Relaxed structures from a DFT study of the bcc W(110) / 4 atomic planes of hcp Ti(0001) / bcc W(110) junction

They can include metastable forms and reference structures, such as a clean host or a free molecule. Learned potentials proposed many of the starting structures, and made any amorphous part.

The stack (Ti56W150), relaxed in r2SCAN under constraints:
206
Lattice="7.764 0 0 0 13.6325 0 0 0 43" pbc="T T F"
W 3.882 0 6.5
W 6.47 0.909 6.5
W 1.294 1.818 6.5
W 3.882 2.727 6.5
W 6.47 3.635 6.5
W 1.294 4.544 6.5
W 3.882 5.453 6.5
W 6.47 6.362 6.5
W 1.294 7.271 6.5
W 3.882 8.179 6.5
W 6.47 9.088 6.5
W 1.294 9.997 6.5
W 3.882 10.906 6.5
W 6.47 11.815 6.5
W 1.294 12.724 6.5
W 0 0 8.747
W 2.588 0.909 8.747
W 5.176 1.818 8.747
W 0 2.727 8.747
W 2.588 3.635 8.747
W 5.176 4.544 8.747
W 0 5.453 8.747
W 2.588 6.362 8.747
W 5.176 7.271 8.747
W 0 8.179 8.747
W 2.588 9.088 8.747
W 5.176 9.997 8.747
W 0 10.906 8.747
W 2.588 11.815 8.747
W 5.176 12.724 8.747
W 6.469 0.904 10.993
W 1.293 1.815 10.992
W 3.883 2.727 10.991
W 6.471 3.638 10.991
W 1.292 4.547 10.992
W 3.877 5.456 10.995
W 6.463 6.365 10.996
W 1.289 7.274 10.997
W 3.88 8.183 10.998
W 6.47 9.09 10.999
W 1.297 9.997 10.999
W 3.888 10.905 10.999
W 6.476 11.813 10.999
W 1.297 12.721 10.997
W 3.883 13.628 10.994
W 0.017 0.007 13.233
W 2.601 0.914 13.221
W 5.181 1.82 13.216
W 7.756 2.721 13.213
W 2.573 3.626 13.218
W 5.157 4.538 13.227
W 7.748 5.453 13.226
W 2.578 6.365 13.231
W 5.166 7.273 13.239
W 7.758 8.182 13.243
W 2.588 9.09 13.246
W 5.181 9.997 13.247
W 0.009 10.906 13.245
W 2.599 11.816 13.24
W 5.191 12.728 13.238
W 1.241 4.56 15.425
W 3.813 5.457 15.446
W 6.49 0.905 15.479
W 1.299 1.819 15.489
W 3.874 2.73 15.483
W 6.448 3.64 15.461
W 6.405 6.361 15.463
W 1.245 7.271 15.473
W 3.856 8.177 15.483
W 6.468 9.086 15.487
W 1.317 9.995 15.488
W 3.929 10.903 15.483
W 6.534 11.813 15.475
W 1.359 12.714 15.457
W 3.927 13.619 15.452
Ti 4.634 4.302 17.726
Ti 7.397 5.276 17.71
Ti 2.339 6.232 17.731
Ti 5.019 7.179 17.748
Ti 5.592 12.904 17.745
Ti 0.62 0.243 17.764
Ti 3.539 1.242 17.83
Ti 1.75 3.328 17.764
Ti 7.688 8.131 17.752
Ti 2.584 9.086 17.756
Ti 5.248 10.037 17.76
Ti 0.164 10.991 17.762
Ti 2.864 11.948 17.751
Ti 6.513 2.272 17.877
Ti 2.69 4.651 20.04
Ti 5.495 5.607 20.031
Ti 0.492 6.589 20.042
Ti 6.835 0.598 20.1
Ti 1.834 1.616 20.084
Ti 4.687 2.647 20.08
Ti 7.605 3.682 20.063
Ti 3.239 7.559 20.066
Ti 5.975 8.526 20.072
Ti 0.928 9.491 20.074
Ti 3.637 10.456 20.076
Ti 6.361 11.413 20.082
Ti 1.343 12.367 20.087
Ti 4.083 13.296 20.096
Ti 0.791 0.293 22.425
Ti 3.634 1.256 22.402
Ti 6.548 2.287 22.382
Ti 1.648 3.32 22.38
Ti 4.417 4.341 22.364
Ti 7.169 5.283 22.366
Ti 2.146 6.21 22.375
Ti 4.891 7.163 22.38
Ti 7.618 8.118 22.387
Ti 2.564 9.083 22.389
Ti 5.279 10.049 22.391
Ti 0.249 11.015 22.396
Ti 2.996 11.984 22.419
Ti 5.754 12.966 22.432
Ti 4.719 2.662 24.59
Ti 7.687 3.692 24.623
Ti 6.612 0.639 24.739
Ti 1.72 1.611 24.707
Ti 2.857 4.697 24.695
Ti 5.659 5.672 24.717
Ti 0.627 6.626 24.714
Ti 3.329 7.585 24.702
Ti 6.012 8.539 24.703
Ti 0.912 9.49 24.706
Ti 3.572 10.444 24.711
Ti 6.24 11.396 24.715
Ti 1.155 12.344 24.73
Ti 3.857 13.299 24.753
W 2.264 0.388 27.038
W 4.822 1.306 27.006
W 7.395 2.218 26.981
W 2.206 3.128 26.974
W 4.779 4.042 26.982
W 7.343 4.961 27.009
W 2.146 5.867 27.008
W 4.733 6.768 26.99
W 7.337 7.677 26.981
W 2.184 8.586 26.976
W 4.797 9.494 26.976
W 7.41 10.403 26.98
W 2.256 11.309 26.989
W 4.862 12.22 26.999
W 7.455 13.124 27.015
W 6.11 0.409 29.236
W 0.93 1.321 29.245
W 3.512 2.226 29.25
W 6.088 3.128 29.248
W 0.903 4.033 29.243
W 3.487 4.94 29.231
W 6.076 5.852 29.225
W 0.904 6.764 29.223
W 3.494 7.673 29.219
W 6.085 8.582 29.216
W 0.915 9.49 29.218
W 3.509 10.398 29.22
W 6.101 11.307 29.224
W 0.926 12.214 29.232
W 3.519 13.126 29.237
W 2.211 0.399 31.472
W 4.796 1.308 31.473
W 7.383 2.219 31.473
W 2.209 3.131 31.472
W 4.798 4.042 31.471
W 7.384 4.95 31.47
W 2.206 5.858 31.467
W 4.791 6.766 31.465
W 7.379 7.674 31.465
W 2.206 8.582 31.465
W 4.796 9.489 31.465
W 7.386 10.396 31.466
W 2.213 11.305 31.467
W 4.804 12.214 31.468
W 7.39 13.123 31.469
W 6.09 0.401 33.718
W 0.914 1.31 33.718
W 3.502 2.219 33.718
W 6.09 3.127 33.718
W 0.914 4.036 33.718
W 3.502 4.945 33.718
W 6.09 5.854 33.718
W 0.914 6.763 33.718
W 3.502 7.672 33.718
W 6.09 8.58 33.718
W 0.914 9.489 33.718
W 3.502 10.398 33.718
W 6.09 11.307 33.718
W 0.914 12.216 33.718
W 3.502 13.124 33.718
W 2.208 0.401 35.965
W 4.796 1.31 35.965
W 7.384 2.219 35.965
W 2.208 3.127 35.965
W 4.796 4.036 35.965
W 7.384 4.945 35.965
W 2.208 5.854 35.965
W 4.796 6.763 35.965
W 7.384 7.672 35.965
W 2.208 8.58 35.965
W 4.796 9.489 35.965
W 7.384 10.398 35.965
W 2.208 11.307 35.965
W 4.796 12.216 35.965
W 7.384 13.124 35.965

The stack (Ti56W150), relaxed in r2SCAN under constraints:
206
Lattice="7.764 0 0 0 13.6325 0 0 0 43" pbc="T T F"
W 3.882 0 6.5
W 6.47 0.909 6.5
W 1.294 1.818 6.5
W 3.882 2.727 6.5
W 6.47 3.635 6.5
W 1.294 4.544 6.5
W 3.882 5.453 6.5
W 6.47 6.362 6.5
W 1.294 7.271 6.5
W 3.882 8.179 6.5
W 6.47 9.088 6.5
W 1.294 9.997 6.5
W 3.882 10.906 6.5
W 6.47 11.815 6.5
W 1.294 12.724 6.5
W 0 0 8.747
W 2.588 0.909 8.747
W 5.176 1.818 8.747
W 0 2.727 8.747
W 2.588 3.635 8.747
W 5.176 4.544 8.747
W 0 5.453 8.747
W 2.588 6.362 8.747
W 5.176 7.271 8.747
W 0 8.179 8.747
W 2.588 9.088 8.747
W 5.176 9.997 8.747
W 0 10.906 8.747
W 2.588 11.815 8.747
W 5.176 12.724 8.747
W 6.472 0.906 10.992
W 1.294 1.814 10.991
W 3.88 2.725 10.99
W 6.47 3.637 10.992
W 1.295 4.548 10.992
W 3.881 5.457 10.994
W 6.467 6.364 10.997
W 1.288 7.272 10.999
W 3.876 8.18 11
W 6.467 9.088 11
W 1.293 9.995 11
W 3.883 10.902 10.999
W 6.474 11.811 10.997
W 1.301 12.72 10.996
W 3.887 13.629 10.995
W 2.606 0.914 13.227
W 5.191 1.826 13.219
W 0.009 2.731 13.213
W 2.585 3.634 13.216
W 5.164 4.539 13.219
W 7.748 5.446 13.231
W 2.572 6.357 13.238
W 5.165 7.269 13.239
W 7.755 8.179 13.244
W 2.582 9.088 13.247
W 5.175 9.996 13.246
W 0.005 10.903 13.244
W 2.597 11.812 13.241
W 5.185 12.72 13.233
W 0.015 13.631 13.227
W 6.527 0.893 15.424
W 3.952 -0.001 15.452
W 1.32 1.812 15.456
W 3.892 2.723 15.48
W 6.467 3.633 15.489
W 1.277 4.545 15.483
W 3.841 5.465 15.454
W 6.408 6.372 15.452
W 1.228 7.272 15.472
W 3.832 8.181 15.48
W 6.442 9.09 15.486
W 1.292 9.998 15.487
W 3.903 10.908 15.484
W 6.514 11.813 15.475
W 1.356 12.725 15.465
Ti 0.339 0.168 17.713
Ti 3.086 1.14 17.725
Ti 5.943 2.104 17.747
Ti 2.148 6.176 17.744
Ti 4.882 7.129 17.746
Ti 5.405 12.847 17.737
Ti 4.161 4.193 17.846
Ti 7.105 5.201 17.767
Ti 7.584 8.087 17.761
Ti 2.503 9.043 17.76
Ti 5.167 9.993 17.757
Ti 0.062 10.946 17.752
Ti 2.727 11.9 17.751
Ti 1.185 3.155 17.877
Ti 5.03 0.791 20.044
Ti 7.241 12.478 20.048
Ti 2.231 13.468 20.036
Ti 0.107 1.745 20.07
Ti 3.038 2.786 20.09
Ti 5.907 3.82 20.084
Ti 0.906 4.848 20.096
Ti 3.657 5.788 20.096
Ti 6.395 6.71 20.089
Ti 1.378 7.663 20.083
Ti 4.103 8.619 20.074
Ti 6.812 9.582 20.076
Ti 1.76 10.548 20.075
Ti 4.493 11.513 20.07
Ti 0.559 0.152 22.371
Ti 3.31 1.093 22.371
Ti 6.074 2.121 22.384
Ti 1.18 3.155 22.378
Ti 4.11 4.195 22.398
Ti 6.95 5.149 22.424
Ti 1.985 6.105 22.431
Ti 4.739 7.095 22.419
Ti 7.487 8.059 22.397
Ti 2.456 9.024 22.392
Ti 5.168 9.99 22.391
Ti 0.113 10.953 22.393
Ti 2.838 11.909 22.384
Ti 5.585 12.863 22.379
Ti 0.057 1.748 24.621
Ti 3.033 2.786 24.59
Ti 4.876 0.739 24.7
Ti 6.039 3.836 24.721
Ti 1.131 4.801 24.743
Ti 6.575 6.726 24.73
Ti 1.489 7.673 24.716
Ti 4.154 8.627 24.715
Ti 6.812 9.58 24.71
Ti 1.713 10.53 24.707
Ti 4.396 11.485 24.707
Ti 7.098 12.444 24.721
Ti 2.068 13.397 24.723
Ti 3.877 5.773 24.754
W 0.374 0.475 27.013
W 2.938 1.395 26.984
W 5.512 2.307 26.978
W 0.323 3.217 26.987
W 2.895 4.128 27.011
W 5.452 5.047 27.043
W 0.264 5.941 27.015
W 2.859 6.847 27.002
W 5.465 7.759 26.992
W 0.312 8.664 26.983
W 2.924 9.574 26.98
W 5.537 10.482 26.981
W 0.384 11.391 26.987
W 2.987 12.3 26.996
W 5.572 13.2 27.016
W 4.231 0.494 29.236
W 6.814 1.401 29.248
W 6.788 4.113 29.248
W 1.609 5.026 29.24
W 4.2 5.941 29.24
W 6.794 6.852 29.234
W 1.618 7.76 29.226
W 4.21 8.669 29.223
W 6.804 9.576 29.221
W 1.634 10.485 29.22
W 4.225 11.393 29.223
W 6.815 12.303 29.228
W 1.643 13.215 29.23
W 1.629 2.306 29.252
W 4.205 3.208 29.254
W 0.335 0.483 31.473
W 2.921 1.392 31.475
W 5.509 2.303 31.475
W 0.335 3.215 31.477
W 2.921 4.125 31.476
W 5.507 5.034 31.475
W 0.328 5.943 31.472
W 2.915 6.853 31.471
W 5.506 7.761 31.47
W 0.333 8.67 31.468
W 2.922 9.577 31.467
W 5.513 10.485 31.468
W 0.34 11.393 31.467
W 2.928 12.3 31.468
W 5.513 13.209 31.47
W 4.216 0.487 33.72
W 6.804 1.396 33.72
W 1.628 2.305 33.72
W 4.216 3.213 33.72
W 6.804 4.122 33.72
W 1.628 5.031 33.72
W 4.216 5.94 33.72
W 6.804 6.849 33.72
W 1.628 7.758 33.72
W 4.216 8.666 33.72
W 6.804 9.575 33.72
W 1.628 10.484 33.72
W 4.216 11.393 33.72
W 6.804 12.302 33.72
W 1.628 13.211 33.72
W 0.334 0.487 35.967
W 2.922 1.396 35.967
W 5.51 2.305 35.967
W 0.334 3.213 35.967
W 2.922 4.122 35.967
W 5.51 5.031 35.967
W 0.334 5.94 35.967
W 2.922 6.849 35.967
W 5.51 7.758 35.967
W 0.334 8.666 35.967
W 2.922 9.575 35.967
W 5.51 10.484 35.967
W 0.334 11.393 35.967
W 2.922 12.302 35.967
W 5.51 13.211 35.967

One of the parted halves (Ti56W75), relaxed in r2SCAN with the first 30 atoms held:
131
Lattice="7.764 0 0 0 13.6325 0 0 0 43" pbc="T T F"
W 3.882 0 6.5
W 6.47 0.909 6.5
W 1.294 1.818 6.5
W 3.882 2.727 6.5
W 6.47 3.635 6.5
W 1.294 4.544 6.5
W 3.882 5.453 6.5
W 6.47 6.362 6.5
W 1.294 7.271 6.5
W 3.882 8.179 6.5
W 6.47 9.088 6.5
W 1.294 9.997 6.5
W 3.882 10.906 6.5
W 6.47 11.815 6.5
W 1.294 12.724 6.5
W 0 0 8.747
W 2.588 0.909 8.747
W 5.176 1.818 8.747
W 0 2.727 8.747
W 2.588 3.635 8.747
W 5.176 4.544 8.747
W 0 5.453 8.747
W 2.588 6.362 8.747
W 5.176 7.271 8.747
W 0 8.179 8.747
W 2.588 9.088 8.747
W 5.176 9.997 8.747
W 0 10.906 8.747
W 2.588 11.815 8.747
W 5.176 12.724 8.747
W 6.472 0.905 10.992
W 1.294 1.814 10.99
W 3.881 2.725 10.991
W 6.471 3.637 10.991
W 1.295 4.549 10.992
W 3.881 5.457 10.993
W 6.467 6.365 10.997
W 1.288 7.273 10.999
W 3.876 8.181 11
W 6.467 9.089 11
W 1.293 9.996 11
W 3.884 10.903 10.999
W 6.474 11.811 10.997
W 1.3 12.72 10.996
W 3.887 13.629 10.995
W 2.606 0.913 13.227
W 5.19 1.825 13.217
W 0.008 2.731 13.211
W 2.584 3.633 13.213
W 5.164 4.539 13.218
W 7.748 5.447 13.23
W 2.573 6.359 13.236
W 5.166 7.271 13.239
W 7.755 8.18 13.245
W 2.582 9.089 13.248
W 5.175 9.996 13.247
W 0.005 10.903 13.245
W 2.597 11.812 13.241
W 5.185 12.719 13.232
W 0.015 13.631 13.226
W 6.524 0.891 15.425
W 3.837 5.469 15.448
W 3.951 13.626 15.45
W 1.319 1.81 15.456
W 3.892 2.722 15.477
W 6.467 3.634 15.482
W 1.275 4.549 15.473
W 6.405 6.375 15.454
W 1.228 7.276 15.474
W 3.834 8.184 15.485
W 6.445 9.092 15.492
W 1.294 9.999 15.492
W 3.906 10.907 15.488
W 6.517 11.812 15.477
W 1.359 12.722 15.467
Ti 0.37 0.173 17.714
Ti 3.125 1.146 17.722
Ti 2.162 6.188 17.742
Ti 5.431 12.849 17.744
Ti 5.993 2.118 17.754
Ti 4.207 4.22 17.817
Ti 7.133 5.218 17.754
Ti 4.891 7.14 17.759
Ti 7.593 8.096 17.778
Ti 2.512 9.048 17.775
Ti 5.175 9.997 17.771
Ti 0.073 10.953 17.77
Ti 2.748 11.905 17.767
Ti 1.229 3.178 17.861
Ti 5.087 0.804 20.024
Ti 0.17 1.773 20.03
Ti 3.075 2.806 20.03
Ti 5.913 3.838 20.027
Ti 2.289 13.492 20.034
Ti 0.901 4.859 20.068
Ti 3.646 5.791 20.085
Ti 6.394 6.712 20.086
Ti 1.387 7.676 20.086
Ti 4.114 8.637 20.087
Ti 6.825 9.599 20.088
Ti 1.79 10.558 20.079
Ti 4.541 11.524 20.07
Ti 7.296 12.508 20.051
Ti 0.675 0.211 22.432
Ti 3.435 1.177 22.415
Ti 6.207 2.176 22.388
Ti 1.269 3.174 22.383
Ti 4.094 4.152 22.417
Ti 2.903 11.916 22.449
Ti 5.675 12.884 22.437
Ti 6.865 5.096 22.456
Ti 1.873 6.084 22.48
Ti 4.643 7.078 22.479
Ti 7.419 8.033 22.467
Ti 2.414 9.006 22.479
Ti 5.161 9.97 22.488
Ti 0.147 10.936 22.469
Ti 0.175 1.873 24.514
Ti 2.968 2.835 24.522
Ti 5.152 0.878 24.556
Ti 5.76 3.778 24.585
Ti 0.788 4.743 24.61
Ti 3.569 5.725 24.615
Ti 6.334 6.699 24.609
Ti 1.327 7.68 24.627
Ti 4.082 8.65 24.646
Ti 6.848 9.613 24.629
Ti 1.84 10.606 24.614
Ti 4.595 11.587 24.599
Ti 7.361 12.548 24.593
Ti 2.369 13.526 24.59

One of the parted halves (Ti56W75, net moment 15.1 μB), relaxed in r2SCAN with the first 30 atoms held:
131
Lattice="7.764 0 0 0 13.6325 0 0 0 43" pbc="T T F"
W 3.882 0 6.5
W 6.47 0.909 6.5
W 1.294 1.818 6.5
W 3.882 2.727 6.5
W 6.47 3.635 6.5
W 1.294 4.544 6.5
W 3.882 5.453 6.5
W 6.47 6.362 6.5
W 1.294 7.271 6.5
W 3.882 8.179 6.5
W 6.47 9.088 6.5
W 1.294 9.997 6.5
W 3.882 10.906 6.5
W 6.47 11.815 6.5
W 1.294 12.724 6.5
W 0 0 8.747
W 2.588 0.909 8.747
W 5.176 1.818 8.747
W 0 2.727 8.747
W 2.588 3.635 8.747
W 5.176 4.544 8.747
W 0 5.453 8.747
W 2.588 6.362 8.747
W 5.176 7.271 8.747
W 0 8.179 8.747
W 2.588 9.088 8.747
W 5.176 9.997 8.747
W 0 10.906 8.747
W 2.588 11.815 8.747
W 5.176 12.724 8.747
W 6.472 0.905 10.992
W 1.293 1.814 10.99
W 3.881 2.725 10.99
W 6.471 3.638 10.991
W 1.295 4.549 10.992
W 3.881 5.458 10.994
W 6.466 6.365 10.997
W 1.288 7.273 10.999
W 3.876 8.181 11
W 6.467 9.089 11
W 1.294 9.995 11
W 3.884 10.902 10.999
W 6.475 11.811 10.997
W 1.301 12.72 10.996
W 3.887 13.629 10.995
W 2.606 0.914 13.226
W 5.19 1.825 13.216
W 0.008 2.731 13.211
W 2.584 3.633 13.213
W 5.164 4.539 13.219
W 7.748 5.448 13.231
W 2.573 6.359 13.237
W 5.166 7.271 13.24
W 7.755 8.18 13.246
W 2.583 9.089 13.249
W 5.176 9.996 13.248
W 0.005 10.903 13.245
W 2.597 11.812 13.241
W 5.186 12.719 13.232
W 0.015 13.631 13.226
W 6.524 0.891 15.425
W 3.835 5.471 15.448
W 3.951 13.626 15.447
W 1.318 1.809 15.456
W 3.892 2.723 15.478
W 6.467 3.635 15.481
W 1.274 4.551 15.471
W 6.404 6.374 15.457
W 1.229 7.276 15.476
W 3.835 8.185 15.486
W 6.446 9.092 15.492
W 1.296 9.999 15.492
W 3.908 10.907 15.487
W 6.519 11.812 15.476
W 1.36 12.722 15.465
Ti 0.383 0.179 17.716
Ti 3.145 1.151 17.726
Ti 2.168 6.187 17.748
Ti 5.439 12.855 17.742
Ti 6.022 2.125 17.76
Ti 4.229 4.226 17.813
Ti 7.143 5.218 17.76
Ti 4.895 7.142 17.763
Ti 7.597 8.099 17.779
Ti 2.516 9.051 17.777
Ti 5.18 10.001 17.774
Ti 0.079 10.957 17.77
Ti 2.754 11.909 17.764
Ti 1.256 3.191 17.856
Ti 5.111 0.823 20.023
Ti 0.193 1.798 20.028
Ti 3.078 2.82 20.03
Ti 5.908 3.841 20.034
Ti 7.307 12.522 20.044
Ti 2.309 13.502 20.03
Ti 0.903 4.853 20.076
Ti 3.653 5.789 20.088
Ti 6.401 6.722 20.085
Ti 1.388 7.683 20.085
Ti 4.118 8.643 20.087
Ti 6.837 9.607 20.085
Ti 1.804 10.571 20.075
Ti 4.553 11.54 20.064
Ti 0.706 0.229 22.446
Ti 3.479 1.2 22.435
Ti 6.261 2.189 22.42
Ti 1.301 3.171 22.428
Ti 4.102 4.143 22.449
Ti 6.872 5.106 22.474
Ti 1.886 6.093 22.493
Ti 4.657 7.073 22.494
Ti 7.427 8.032 22.488
Ti 2.422 9.007 22.492
Ti 5.177 9.974 22.493
Ti 0.171 10.943 22.481
Ti 2.931 11.92 22.464
Ti 5.702 12.892 22.452
Ti 5.191 0.883 24.614
Ti 0.205 1.86 24.605
Ti 2.989 2.825 24.614
Ti 5.774 3.786 24.639
Ti 7.397 12.563 24.641
Ti 2.409 13.537 24.631
Ti 0.794 4.76 24.653
Ti 3.575 5.734 24.663
Ti 6.342 6.71 24.67
Ti 1.34 7.69 24.679
Ti 4.098 8.662 24.685
Ti 6.864 9.632 24.675
Ti 1.866 10.616 24.665
Ti 4.629 11.594 24.651

One of the parted halves (W75), relaxed in r2SCAN with the first 30 atoms held:
75
Lattice="7.764 0 0 0 13.6325 0 0 0 43" pbc="T T F"
W 4.216 0.487 33.72
W 6.804 1.396 33.72
W 1.628 2.305 33.72
W 4.216 3.213 33.72
W 6.804 4.122 33.72
W 1.628 5.031 33.72
W 4.216 5.94 33.72
W 6.804 6.849 33.72
W 1.628 7.758 33.72
W 4.216 8.666 33.72
W 6.804 9.575 33.72
W 1.628 10.484 33.72
W 4.216 11.393 33.72
W 6.804 12.302 33.72
W 1.628 13.211 33.72
W 0.334 0.487 35.967
W 2.922 1.396 35.967
W 5.51 2.305 35.967
W 0.334 3.213 35.967
W 2.922 4.122 35.967
W 5.51 5.031 35.967
W 0.334 5.94 35.967
W 2.922 6.849 35.967
W 5.51 7.758 35.967
W 0.334 8.666 35.967
W 2.922 9.575 35.967
W 5.51 10.484 35.967
W 0.334 11.393 35.967
W 2.922 12.302 35.967
W 5.51 13.211 35.967
W 0.334 0.487 27.056
W 2.922 1.395 27.056
W 5.51 2.304 27.057
W 0.334 3.213 27.057
W 2.922 4.121 27.057
W 5.51 5.03 27.057
W 0.334 5.94 27.057
W 2.922 6.848 27.057
W 5.51 7.757 27.057
W 0.334 8.666 27.057
W 2.922 9.575 27.056
W 5.51 10.483 27.056
W 0.334 11.393 27.057
W 2.922 12.301 27.057
W 5.51 13.21 27.056
W 4.216 0.487 29.223
W 6.804 1.395 29.223
W 1.628 2.304 29.223
W 4.216 3.213 29.223
W 6.804 4.122 29.223
W 1.628 5.031 29.223
W 4.216 5.94 29.223
W 6.804 6.848 29.223
W 1.628 7.757 29.223
W 4.216 8.666 29.223
W 6.804 9.575 29.223
W 1.628 10.484 29.223
W 4.216 11.392 29.223
W 6.804 12.301 29.223
W 1.628 13.21 29.223
W 0.334 0.487 31.473
W 2.922 1.395 31.473
W 5.51 2.304 31.473
W 0.334 3.213 31.473
W 2.922 4.122 31.473
W 5.51 5.031 31.474
W 0.334 5.94 31.474
W 2.922 6.848 31.473
W 5.51 7.757 31.473
W 0.334 8.666 31.473
W 2.922 9.575 31.473
W 5.51 10.484 31.473
W 0.334 11.393 31.473
W 2.922 12.302 31.473
W 5.51 13.21 31.473
